Relaxed structures: amorphous SiO2/HfO2 with an oxide layer of 75% W and 25% Ga

Each slab has the added oxide between SiO2 below and HfO2 above. Learned potentials melted, quenched and relaxed it. DFT then relaxed only its middle, for up to 12 steps.

A slab (Ga2Hf24O117Si24W6), relaxed in r2SCAN:
173
Lattice="10.5 0 0 0 10.5 0 0 0 30" pbc="T T F"
O 9.397 2.346 5.101
O 0.727 4.237 5.135
O 8.346 4.826 5.108
Si 9.644 3.925 5.503
O 1.41 1.772 5.571
O 10.32 10.194 5.592
O 6.551 6.678 5.715
O 3.377 3.662 5.779
Si 10.37 1.303 5.887
Si 1.814 3.294 5.981
O 2.364 9.515 6.096
Si 7.235 5.285 6.225
O 4.699 8.564 6.32
O 6.019 4.172 6.37
Si 0.819 9.331 6.547
O 4.219 6.012 6.64
Si 5.361 7.169 6.707
Si 4.443 4.417 6.762
O 0.429 7.787 6.875
O 9.6 4.135 7.09
Si 3.451 9.07 7.224
O 9.992 1.498 7.469
O 1.483 3.366 7.579
O 7.773 5.666 7.734
O 0.869 9.965 8.047
O 2.749 7.837 8.062
Si 0.24 4.218 8.209
Si 1.226 7.245 8.224
O 5.928 7.349 8.235
O 4.053 10.207 8.227
O 4.112 3.984 8.287
O 0.948 5.666 8.32
Si 10.428 0.563 8.722
Si 7.157 6.585 8.948
O 5.868 1.197 9.207
Si 4.646 0.215 9.591
O 10.114 3.838 9.633
O 0.744 7.841 9.631
O 0.947 1.422 9.664
O 8.163 7.68 9.69
O 9.343 0.002 9.78
O 7.66 2.941 9.915
Si 3.879 4.149 9.864
O 6.632 5.666 10.176
O 3.503 1.077 10.292
Si 6.254 2.285 10.35
O 3.756 5.693 10.341
O 2.496 3.448 10.357
Si 2.16 1.885 10.588
O 5.136 3.437 10.563
O 5.023 9.477 10.577
Si 8.987 3.423 10.721
Si 0.945 7.858 11.215
Si 8.453 8.002 11.264
Ga 9.301 0.509 11.543
O 8.612 4.742 11.595
O 6.265 1.471 11.72
O 9.439 2.266 11.727
Si 7.212 5.534 11.701
O 1.681 9.221 11.706
Si 3.301 6.241 11.796
O 1.724 6.564 11.773
O 9.945 7.796 11.778
O 8.105 9.501 11.96
O 1.83 1.536 12.141
O 4.052 7.621 12.15
Si 4.593 9.112 12.094
O 7.496 7.065 12.159
O 6.251 4.909 12.802
O 3.758 10.372 12.756
O 3.666 5.164 12.924
O 10.37 10.484 13.035
O 5.846 9.165 13.116
W 1.658 10.473 13.203
Hf 5.381 1.146 13.506
Si 7.374 9.542 13.516
Si 4.951 4.572 13.697
O 7.281 0.589 13.888
O 4.868 2.995 13.942
O 1.949 3.759 14.368
O 2.016 9.156 14.45
O 1.806 1.145 14.711
O 8.089 2.93 14.737
O 7.963 8.675 14.713
O 5.056 5.374 15.131
O 4.845 0.39 15.276
W 1.734 2.747 15.705
O 4.303 7.81 15.896
O 10.427 2.361 16.146
Ga 2.782 8.865 16.077
O 8.53 0.431 16.238
W 8.522 2.226 16.217
O 9.684 6.144 16.35
O 3.287 2.421 16.622
W 5.194 6.46 16.648
O 1.73 7.441 16.696
Hf 7.845 9.079 16.69
O 1.46 4.445 16.827
O 6.777 7.198 16.82
Hf 4.844 1.063 17.037
O 6.735 2.217 17.108
W 0.687 6.046 17.154
O 5.876 4.665 17.415
O 3.189 10.071 17.393
O 8.75 3.633 17.57
O 6.184 9.962 17.591
O 9.41 8.782 17.788
O 4.377 6.493 18.281
W 7.166 3.972 18.416
O 0.454 6.09 18.932
O 0.935 0.621 19.186
O 4.452 1.053 19.179
O 7.769 5.416 19.239
O 8.135 0.237 19.365
Hf 9.945 9.678 19.477
Hf 2.806 9.992 19.457
Hf 6.08 9.82 19.637
O 6.78 2.834 19.774
O 7.069 8.175 19.758
O 1.397 8.607 19.771
O 4.345 8.781 19.947
O 4.649 4.257 20.125
O 9.646 2.854 20.394
Hf 4.463 6.189 20.351
O 2.421 3.079 20.606
Hf 4.213 2.386 20.747
O 9.598 8.179 20.744
Hf 8.146 1.637 20.791
Hf 0.85 1.927 20.756
Hf 8.029 6.801 20.799
Hf 0.8 6.916 20.772
O 2.741 0.587 21.204
O 6.236 0.611 21.237
O 2.648 6.083 21.16
O 9.805 0.435 21.297
O 9.729 5.735 21.315
O 6.216 6.018 21.314
O 0.95 1.794 22.891
O 4.456 1.791 22.889
O 7.956 1.792 22.89
O 0.948 7.046 22.903
O 4.455 7.042 22.901
O 7.956 7.044 22.902
O 0.958 4.519 23.097
O 4.458 4.517 23.093
O 7.959 4.517 23.094
O 0.956 9.766 23.09
O 4.457 9.764 23.086
O 7.958 9.764 23.09
Hf 2.707 0.38 23.372
Hf 6.209 0.379 23.372
Hf 9.707 0.382 23.375
Hf 2.707 5.632 23.386
Hf 6.209 5.631 23.386
Hf 9.707 5.635 23.389
Hf 0.957 3.043 24.478
Hf 4.458 3.042 24.475
Hf 7.958 3.041 24.477
Hf 0.956 8.299 24.485
Hf 4.457 8.297 24.481
Hf 7.957 8.297 24.484
O 2.706 1.749 24.843
O 6.207 1.748 24.844
O 9.706 1.749 24.85
O 2.711 4.189 24.909
O 6.208 4.188 24.908
O 9.709 4.19 24.91
O 2.704 7.003 24.856
O 6.206 7.002 24.858
O 9.704 7.003 24.864
O 2.708 9.444 24.903
O 6.206 9.444 24.904
O 9.707 9.446 24.906

A slab (Ga2Hf24O117Si24W6), relaxed in r2SCAN:
173
Lattice="10.5 0 0 0 10.5 0 0 0 30" pbc="T T F"
O 9.19 0.723 5.108
O 6.332 1.3 5.087
O 3.861 0.31 5.25
O 1.359 10.039 5.334
O 3.289 8.157 5.514
O 3.444 5.372 5.667
Si 7.74 1.018 5.861
Si 4.929 1.329 5.941
Si 2.856 9.693 5.896
Si 10.483 0.13 5.979
O 4.402 2.863 6.021
Si 3.821 6.833 6.293
O 5.456 6.79 6.31
Si 3.469 4.04 6.616
O 7.414 4.981 6.58
O 7.447 10.14 6.643
O 1.947 3.514 6.666
O 8.003 7.577 6.676
O 0.426 1.409 6.849
O 7.867 2.301 6.848
O 9.841 3.925 6.814
O 9.927 9.384 6.852
Si 6.879 6.454 7.005
Si 0.567 2.962 7.24
Si 8.284 3.799 7.276
Si 8.409 9.022 7.281
O 5.157 0.792 7.474
O 3.045 9.826 7.527
O 3.082 6.84 7.771
O 3.98 4.497 8.121
O 5.314 8.679 8.294
Si 4.472 10.071 8.3
O 6.716 6.516 8.624
O 0.556 2.949 8.858
O 8.104 3.951 8.868
O 8.279 9.181 8.873
Si 3.446 5.817 8.976
Si 5.786 7.533 9.43
O 4.452 0.215 9.797
O 2.174 5.467 9.891
O 4.525 6.628 9.912
O 6.293 2.316 10.059
Si 7.751 3.047 10.142
Si 0.221 2.481 10.387
Si 7.79 9.371 10.392
O 9.094 2.204 10.453
O 6.725 8.122 10.621
Si 5.556 0.992 10.712
O 6.854 0.074 10.917
O 0.729 1.017 10.941
O 9.192 9.725 11.034
O 0.819 3.71 11.307
O 7.667 4.021 11.433
Si 1.739 5.071 11.414
Si 10.452 10.351 11.824
O 4.795 1.268 12.119
O 0.883 6.303 12.072
O 0.878 9.009 12.062
O 3.157 4.845 12.191
O 9.137 7.756 12.654
Si 0.291 7.662 12.761
O 5.637 4.487 12.975
O 9.92 0.411 13.223
W 7.368 4.035 13.238
O 8.114 5.673 13.406
Si 5.03 1.787 13.647
O 6.64 2.172 13.647
Si 3.972 4.606 13.601
O 8.948 3.029 13.663
Si 8.064 7.263 13.754
O 6.479 7.594 13.818
O 4.065 3.012 14.03
Ga 8.572 1.161 14.092
O 0.571 7.66 14.366
O 2.431 4.739 14.505
O 4.523 5.859 14.519
O 2.164 9.986 14.521
O 4.683 0.68 14.814
Si 5.429 7.091 14.988
O 7.508 10.408 15.002
O 4.327 8.302 15.116
O 8.62 7.627 15.21
O 7.461 4.2 15.307
O 10.113 5.198 15.348
W 3.52 9.876 15.522
O 0.557 3.06 15.761
W 9.111 3.608 15.822
O 8.854 1.757 15.906
W 1.477 4.636 15.968
W 10.299 7.452 16.118
O 6.128 6.818 16.399
O 1.333 6.457 16.586
W 7.225 0.459 16.743
O 6.357 1.924 16.945
O 10.369 9.009 16.898
O 2.878 9.793 17.159
O 2.468 4.147 17.342
O 5.997 9.71 17.272
O 9.245 6.678 17.426
O 9.089 3.96 17.529
Ga 7.438 6.83 17.601
O 8.359 0.2 18.159
O 7.239 5.607 18.962
O 7.591 8.196 18.999
O 0.767 0.083 19.121
O 4.14 0.092 19.242
O 0.703 5.307 19.224
O 4.202 5.342 19.236
O 0.768 8.081 19.219
O 4.14 8.062 19.184
Hf 9.641 9.374 19.235
O 0.688 2.835 19.268
O 4.226 2.867 19.277
Hf 5.711 9.31 19.315
O 7.658 3.044 19.425
Hf 9.56 4.081 19.54
Hf 2.466 4.159 19.508
Hf 2.448 9.428 19.454
Hf 5.854 4.166 19.654
O 6.196 0.357 20.543
O 9.327 0.34 20.663
Hf 0.703 1.441 20.695
Hf 4.19 1.491 20.705
Hf 0.666 6.733 20.691
Hf 4.142 6.726 20.735
Hf 7.613 6.826 20.711
Hf 7.733 1.6 20.787
O 9.284 5.624 20.832
O 2.426 0.333 20.98
O 2.418 5.605 20.992
O 9.376 8.162 21.035
O 5.945 5.572 21.114
O 5.931 8.151 21.108
O 5.89 2.831 21.246
O 2.453 2.854 21.158
O 9.502 2.855 21.219
O 2.45 8.139 21.158
O 0.682 1.734 22.841
O 4.178 1.735 22.843
O 7.681 1.734 22.842
O 0.682 6.985 22.846
O 4.179 6.984 22.847
O 7.678 6.986 22.846
O 0.679 4.256 23.034
O 4.18 4.256 23.039
O 7.68 4.256 23.037
O 0.679 9.505 23.037
O 4.182 9.508 23.036
O 7.678 9.506 23.04
Hf 2.429 3.138 23.327
Hf 5.929 3.139 23.327
Hf 9.429 3.138 23.327
Hf 2.43 8.389 23.33
Hf 5.928 8.387 23.333
Hf 9.429 8.388 23.331
Hf 0.68 0.473 24.423
Hf 4.181 0.473 24.424
Hf 7.68 0.471 24.425
Hf 0.68 5.721 24.425
Hf 4.179 5.722 24.428
Hf 7.68 5.722 24.426
O 2.428 1.762 24.799
O 5.93 1.756 24.794
O 9.429 1.758 24.796
O 2.429 7.012 24.802
O 5.926 7.007 24.802
O 9.43 7.009 24.8
O 2.427 4.571 24.854
O 5.93 4.567 24.856
O 9.43 4.569 24.854
O 2.431 9.822 24.852
O 5.929 9.816 24.861
O 9.43 9.818 24.857

A slab (Ga2Hf24O117Si24W6), relaxed in r2SCAN:
173
Lattice="10.5 0 0 0 10.5 0 0 0 30" pbc="T T F"
O 3.067 4.83 5.098
O 5.625 4.54 5.218
O 4.667 7.1 5.166
O 2.52 8.545 5.293
O 5.421 1.825 5.479
O 1.335 2.779 5.508
Si 4.436 5.567 5.612
O 0.04 7.7 5.628
O 4.965 9.688 5.611
O 0.708 10.421 5.55
O 9.241 5.176 5.738
Si 4.02 8.399 5.902
O 3.071 0.876 5.999
O 7.597 3.036 5.977
Si 1.106 8.886 6.01
Si 1.522 1.25 6.113
Si 5.995 3.208 6.083
Si 2.011 4.146 6.14
Si 4.64 0.647 6.244
Si 10.241 6.297 6.406
O 1.077 5.396 6.594
Si 8.636 4.002 6.708
O 4.352 5.691 7.233
O 9.753 3.099 7.449
O 2.792 3.655 7.493
O 3.855 8.33 7.532
O 5.402 3.393 7.607
O 1.316 8.785 7.637
O 1.115 1.322 7.658
O 5.012 0.699 7.828
O 9.558 6.74 7.825
O 7.817 4.798 7.864
Si 4.153 4.334 8.092
Si 10.461 2.067 8.466
Si 2.661 8.774 8.554
Si 8.626 5.834 8.794
O 2.966 10.244 9.135
Si 4.293 0.664 9.275
O 9.753 0.919 9.411
O 0.75 3.03 9.533
O 7.541 6.831 9.533
O 3.924 2.15 9.722
O 4.081 4.662 9.657
O 2.428 7.7 9.728
O 9.412 5.1 10.002
O 5.102 0.061 10.543
Si 3.97 3.425 10.707
O 5.383 8.047 10.675
O 0.647 9.333 10.654
Si 10.348 0.239 10.803
Si 6.792 7.271 10.903
Si 1.095 2.851 11.101
Si 1.845 8.333 11.103
O 0.916 1.279 11.452
O 2.567 3.406 11.502
Si 4.7 9.282 11.456
Si 9.308 4.664 11.569
O 5.265 3.492 11.653
O 6.325 5.973 11.728
O 7.892 3.927 11.85
O 7.729 8.234 11.802
O 3.118 9.105 11.751
O 9.123 10.438 11.803
O 0.014 3.682 11.951
O 1.313 7.169 12.074
Si 6.418 4.473 12.273
O 9.469 5.958 12.521
Si 8.629 9.204 12.74
O 5.282 9.465 12.96
Si 0.095 6.946 13.13
O 9.883 8.372 13.344
O 6.183 4.478 13.86
O 7.848 9.815 14.005
O 6.126 1.254 14.091
O 0.733 6.288 14.472
W 6.01 9.969 14.559
Ga 5.844 2.915 14.689
O 4.014 2.962 15.107
O 6.207 8.172 15.159
O 3.553 6.914 15.534
O 4.651 10.234 15.72
O 1.131 8.393 15.825
O 7.103 3.136 16.045
W 1.899 6.415 15.962
O 2.259 4.665 16.07
Hf 5.513 6.761 16.323
O 6.931 0.11 16.514
O 9.65 4.539 16.645
O 7.268 5.825 16.837
O 1.214 0.675 16.943
W 3.752 3.419 16.851
W 8.042 4.232 17.126
O 4.774 4.838 17.123
O 9.531 9.619 17.238
W 1.264 9.482 17.272
O 4.785 2.022 17.438
O 9.095 2.01 17.358
W 8.377 0.414 17.504
O 3.042 9.316 17.52
O 1.736 6.757 17.711
Hf 4.633 10.498 17.837
O 5.309 7.764 17.881
O 2.493 3.121 18.125
O 7.851 3.824 18.945
O 0.802 8.994 19.014
O 7.817 0.656 19.227
O 5.742 9.821 19.342
O 3.423 0.779 19.359
O 0.091 0.952 19.65
Hf 1.818 2.058 19.729
O 0.164 3.447 19.687
O 3.68 6.093 19.68
O 10.435 6.348 19.721
O 7.173 6.543 19.771
Hf 9.038 2.305 19.949
Hf 1.874 7.298 19.875
Hf 5.236 7.517 19.928
O 3.479 8.57 20.055
Ga 8.857 7.216 20.175
O 5.477 3.753 20.737
O 8.785 8.951 20.677
O 2.295 3.42 21.062
Hf 0.099 4.853 21.134
Hf 7.065 4.858 21.072
Hf 0.116 9.969 21.083
Hf 3.84 10.222 21.109
Hf 6.998 10.175 21.067
Hf 3.798 4.734 21.153
O 8.752 3.648 21.381
O 1.289 8.481 21.386
O 1.942 0.713 21.499
O 1.852 5.949 21.526
O 5.613 8.775 21.511
O 5.441 0.908 21.588
O 8.805 0.911 21.569
O 5.404 6.138 21.624
O 8.907 6.106 21.67
O 3.633 4.95 23.243
O 0.136 4.952 23.241
O 7.133 4.951 23.241
O 0.135 10.202 23.239
O 3.633 10.2 23.241
O 7.135 10.201 23.238
O 0.136 2.229 23.434
O 3.635 2.228 23.435
O 7.134 2.228 23.434
O 0.136 7.478 23.435
O 3.635 7.477 23.438
O 7.136 7.477 23.434
Hf 1.884 1.115 23.724
Hf 5.384 1.115 23.723
Hf 8.885 1.115 23.723
Hf 1.884 6.364 23.727
Hf 5.385 6.364 23.726
Hf 8.885 6.364 23.725
Hf 0.136 3.7 24.824
Hf 3.635 3.7 24.825
Hf 7.135 3.7 24.824
Hf 0.135 8.951 24.824
Hf 3.636 8.95 24.825
Hf 7.136 8.95 24.822
O 1.886 2.553 25.249
O 5.385 2.554 25.249
O 8.884 2.553 25.248
O 1.882 4.995 25.201
O 5.384 4.996 25.2
O 8.885 4.993 25.197
O 5.386 7.805 25.248
O 8.885 7.803 25.249
O 1.883 10.245 25.198
O 5.386 10.246 25.197
O 8.883 10.244 25.195
O 1.885 7.804 25.25

A slab (Ga2Hf24O117Si24W6), relaxed in r2SCAN:
173
Lattice="10.5 0 0 0 10.5 0 0 0 30" pbc="T T F"
O 4.816 9.271 5.156
O 5.303 1.534 5.282
O 2.946 6.941 5.379
O 7.318 10.379 5.367
O 1.127 8.597 5.47
O 5.71 4.229 5.583
Si 5.718 0.02 5.73
O 1.994 0.681 5.8
O 0.053 6.23 5.947
O 5.503 6.865 5.864
Si 4.252 7.87 5.872
O 3.381 3.003 6.13
O 7.854 5.862 6.082
Si 1.434 7.113 6.065
O 9.991 10.393 6.073
O 0.699 2.908 6.24
Si 5.011 2.874 6.165
Si 1.025 9.971 6.299
Si 8.499 0.38 6.379
O 8.59 2.023 6.357
Si 6.28 5.552 6.371
Si 2.096 2.129 6.556
Si 9.253 5.872 6.914
Si 9.8 2.844 7.087
O 3.852 8.416 7.339
O 5.594 0.103 7.353
O 9.397 4.352 7.453
O 5.571 2.79 7.709
O 1.685 7.072 7.685
O 1.512 9.627 7.829
O 8.112 10.235 7.823
O 6.005 5.307 7.972
O 2.183 1.842 8.16
O 9.069 6.907 8.178
Si 2.499 8.381 8.22
O 10.091 1.973 8.423
Si 6.66 10.375 8.535
Si 5.738 3.947 8.848
Si 0.961 1.962 9.234
O 6.367 8.951 9.226
O 4.231 3.952 9.479
O 6.576 1.004 9.651
O 3.104 8.293 9.722
Si 9.392 7.053 9.824
O 0.93 3.377 9.954
O 6.811 3.908 10.066
O 2.031 5.509 10.213
O 9.801 5.541 10.296
O 0.836 0.868 10.367
O 0.201 7.947 10.398
Si 3.45 4.784 10.602
O 8.017 7.529 10.586
Si 0.655 4.767 10.666
Si 6.75 8.568 10.742
O 4.399 6.057 10.878
Si 3.852 7.578 11.002
O 8.446 2.051 11.12
Si 7.186 0.955 11.159
O 5.292 8.252 11.422
Si 7.317 3.219 11.455
O 7.318 9.896 11.543
Si 1.149 8.282 11.751
O 3.182 3.809 11.88
Si 0.809 0.628 11.963
O 6.253 2.053 11.978
O 2.559 7.475 12.015
O 1.72 9.782 11.967
O 0.665 4.446 12.269
O 9.896 0.113 12.575
O 7.745 4.281 12.582
O 1.465 1.921 12.733
Si 1.877 3.482 12.798
O 0.1 8.001 12.987
O 7.937 6.935 13.478
O 5.222 10.241 13.763
W 7.86 5.352 14.124
W 9.812 9.307 14.087
O 2.264 4.047 14.295
O 8.001 10.062 14.389
O 0.62 10.102 14.786
O 6.382 5.448 15.134
W 6.294 10.022 15.058
O 9.247 5.258 15.218
O 7.255 2.8 15.313
O 9.492 8.162 15.484
O 10.459 2.116 15.739
O 1.183 6.536 15.706
W 2.306 5.186 15.76
O 5.852 8.427 15.821
O 3.905 5.845 16.174
O 5.916 0.779 16.271
Hf 5.945 6.651 16.739
Hf 9.779 6.721 16.874
W 6.854 2.496 16.974
O 8.546 0.509 17.122
O 1.607 4.259 17.05
O 1.08 0.005 17.223
W 10.273 1.221 17.178
O 7.85 6.732 17.185
O 5.465 3.577 17.303
O 8.226 3.415 17.688
O 10.491 7.877 18.333
O 0.13 2.455 18.525
O 5.637 6.254 18.638
O 6.717 1.279 18.718
O 9.955 5.351 18.742
O 3.034 3.087 18.907
O 3.073 8.319 18.885
O 6.181 8.955 18.893
O 3.137 0.272 18.992
O 2.904 5.575 19
Hf 1.427 9.529 19.097
Hf 7.922 10.04 19.064
O 9.955 0.002 19.18
Hf 1.351 4.234 19.235
Hf 4.644 4.38 19.254
Ga 8.38 4.384 19.399
Ga 4.517 9.572 19.538
O 6.591 3.977 19.648
O 8.287 8.218 20.1
Hf 9.99 6.988 20.274
Hf 3.08 1.707 20.411
Hf 2.967 6.999 20.43
Hf 6.391 7.194 20.351
Hf 10.151 1.599 20.475
O 8.633 2.911 20.506
Hf 6.58 2.129 20.556
O 1.158 8.144 20.618
O 1.248 2.882 20.732
O 4.7 2.941 20.733
O 1.359 0.324 20.836
O 8.076 0.448 20.848
O 1.143 5.605 20.823
O 8.244 5.765 20.763
O 4.705 8.169 20.836
O 4.877 0.44 20.855
O 4.724 5.664 20.902
O 3.004 1.548 22.527
O 6.5 1.544 22.528
O 10.005 1.543 22.533
O 3.006 6.797 22.535
O 6.502 6.794 22.537
O 10.001 6.793 22.537
O 2.999 4.271 22.729
O 6.5 4.27 22.729
O 10.005 4.266 22.728
O 3 9.522 22.732
O 6.503 9.516 22.727
O 10.001 9.518 22.724
Hf 1.251 0.134 23.014
Hf 4.753 0.131 23.015
Hf 8.251 0.132 23.014
Hf 1.252 5.382 23.021
Hf 4.751 5.384 23.022
Hf 8.254 5.383 23.019
Hf 3.001 2.794 24.114
Hf 6.5 2.796 24.112
Hf 10.002 2.797 24.115
Hf 3.001 8.047 24.119
Hf 6.503 8.045 24.119
Hf 10.002 8.05 24.116
O 1.259 1.501 24.487
O 4.753 1.501 24.486
O 8.245 1.504 24.484
O 1.25 3.941 24.547
O 4.748 3.942 24.543
O 8.253 3.943 24.539
O 1.258 6.754 24.491
O 4.752 6.751 24.496
O 8.254 6.753 24.492
O 1.247 9.194 24.541
O 4.753 9.191 24.54
O 8.253 9.195 24.54

A slab (Ga2Hf24O117Si24W6), relaxed in r2SCAN:
173
Lattice="10.5 0 0 0 10.5 0 0 0 30" pbc="T T F"
O 3.835 1.949 5.18
O 5.42 7.312 5.178
O 7.179 9.641 5.34
O 4.566 9.791 5.262
O 4.214 4.76 5.427
O 2.009 0.063 5.613
O 2.869 7.014 5.717
O 0.617 8.298 5.67
Si 5.799 8.831 5.745
O 9.753 10.49 5.672
Si 3.579 0.453 5.823
O 0.619 5.64 5.806
Si 4.319 6.324 5.922
O 7.817 1.751 6.029
Si 3.627 3.347 6.026
Si 8.202 0.136 6.152
O 2.006 3.444 6.203
Si 0.658 9.84 6.168
O 9.778 3.491 6.314
Si 1.352 7.005 6.266
Si 0.667 4.243 6.636
Si 8.435 2.931 7.014
O 5.976 8.555 7.338
O 3.978 0.544 7.401
O 4.425 3.103 7.421
O 7.401 4.099 7.537
O 4.625 6.351 7.525
O 8.092 10.269 7.746
O 0.725 9.852 7.777
O 1.272 7.04 7.9
O 0.771 4.534 8.234
Si 4.677 1.736 8.26
O 8.822 2.155 8.381
Si 5.634 7.336 8.351
O 6.238 1.427 8.584
Si 7.788 0.97 8.795
O 6.863 6.361 8.8
Si 6.989 4.763 8.98
Si 0.999 5.915 9.03
Si 1.216 9.884 9.31
O 4.93 8.072 9.579
O 2.333 8.736 9.609
O 4.068 1.976 9.708
O 5.559 4.369 9.674
O 1.889 0.767 9.793
O 8.153 4.422 10.05
O 2.274 5.892 10.013
O 10.216 6.049 9.977
O 7.846 0.419 10.317
O 10.446 9.732 10.314
Si 3.723 8.666 10.455
Si 3.2 1.085 10.715
Si 9.287 5.145 10.965
O 3.97 10.159 11.026
Si 5.24 4.558 11.264
Si 2.688 6.206 11.531
O 3.558 7.561 11.645
O 10.105 3.913 11.717
O 3.587 4.796 11.791
O 5.873 5.887 11.835
O 6.774 8.797 11.76
Si 7.508 10.232 11.766
O 5.513 3.131 11.922
Si 10.4 10.21 11.87
O 0.202 1.305 12.039
O 2.908 1.878 12.046
O 8.699 6.207 11.98
Ga 7.148 7.083 12.236
O 1.421 6.521 12.504
O 8.943 9.955 12.493
O 6.757 0.889 12.659
Si 0.07 2.756 12.732
O 0.954 9.232 12.654
Ga 3.155 3.306 13.135
Si 1.007 7.809 13.428
W 6.239 2.452 13.591
O 1.361 3.268 13.652
O 7.338 3.744 13.696
O 10.011 7.502 14.037
O 9.675 2.55 14.108
O 4.544 2.918 14.246
O 7.396 6.903 14.155
O 3.025 5.209 14.32
O 1.979 7.946 14.723
O 6.594 1.728 15.279
W 8.737 6.958 15.284
O 5.15 6.905 15.437
W 0.355 2.81 15.591
W 3.818 5.779 15.754
O 5.565 9.674 15.879
O 0.323 9.797 15.905
O 1.686 1.736 16.045
O 8.802 5.41 16.241
O 0.681 4.4 16.356
O 0.116 7.089 16.507
O 8.096 8.038 16.512
W 1.335 8.553 16.489
O 9.612 2.174 16.688
O 4.45 4.424 16.731
O 3.03 9.52 16.754
Hf 6.057 0.821 16.903
O 2.997 6.926 16.913
Hf 4.787 8.361 16.971
O 4.216 1.632 17.41
O 7.786 10.245 17.451
Hf 2.451 0.722 17.893
W 10.104 5.637 17.859
O 7.152 2.106 18.237
O 6.05 7.073 18.229
Hf 8.976 1.057 18.311
O 1.143 8.873 18.292
Hf 3.857 3.487 18.459
O 5.641 9.576 18.485
O 0.476 0.815 18.575
O 1.161 6.115 18.645
Hf 7.64 8.521 18.602
O 9.976 4.108 18.75
O 8.941 6.724 18.678
O 2.113 2.685 18.797
O 3.943 5.324 19.463
O 9.127 9.634 19.532
O 3.203 10.386 19.547
O 5 2.777 19.713
O 9.037 2.109 20.06
Hf 5.641 6.351 20.109
Hf 0.539 9.739 20.134
Hf 6.886 2.63 20.178
Hf 0.5 2.774 20.194
Hf 2.339 6.319 20.265
O 4.054 7.733 20.348
Hf 4.872 9.672 20.364
O 6.685 8.117 20.561
O 6.72 4.665 20.665
O 6.422 0.768 20.76
O 1.488 4.515 20.779
O 1.376 8.016 20.78
O 1.21 1.015 20.869
O 0.094 2.749 22.404
O 5.34 2.765 22.403
O 0.098 6.252 22.405
O 5.343 6.255 22.403
O 0.091 9.758 22.398
O 5.341 9.753 22.395
O 2.618 2.759 22.602
O 7.868 2.759 22.597
O 2.621 6.256 22.598
O 7.873 6.253 22.592
O 2.618 9.758 22.591
O 7.865 9.754 22.602
Hf 1.503 1.007 22.884
Hf 6.756 1.007 22.884
Hf 1.505 4.507 22.89
Hf 6.752 4.507 22.887
Hf 1.506 8.007 22.882
Hf 6.754 8.002 22.884
Hf 4.089 2.758 23.988
Hf 9.339 2.754 23.986
Hf 4.091 6.257 23.988
Hf 9.338 6.253 23.985
Hf 4.089 9.756 23.979
Hf 9.341 9.754 23.983
O 0.132 1.002 24.358
O 2.942 1.005 24.41
O 5.382 1.008 24.351
O 8.193 1.008 24.411
O 0.132 4.502 24.36
O 2.942 4.51 24.419
O 5.383 4.51 24.362
O 8.191 4.507 24.414
O 0.133 8.009 24.352
O 2.942 8.011 24.409
O 5.383 8.007 24.355
O 8.192 8 24.411
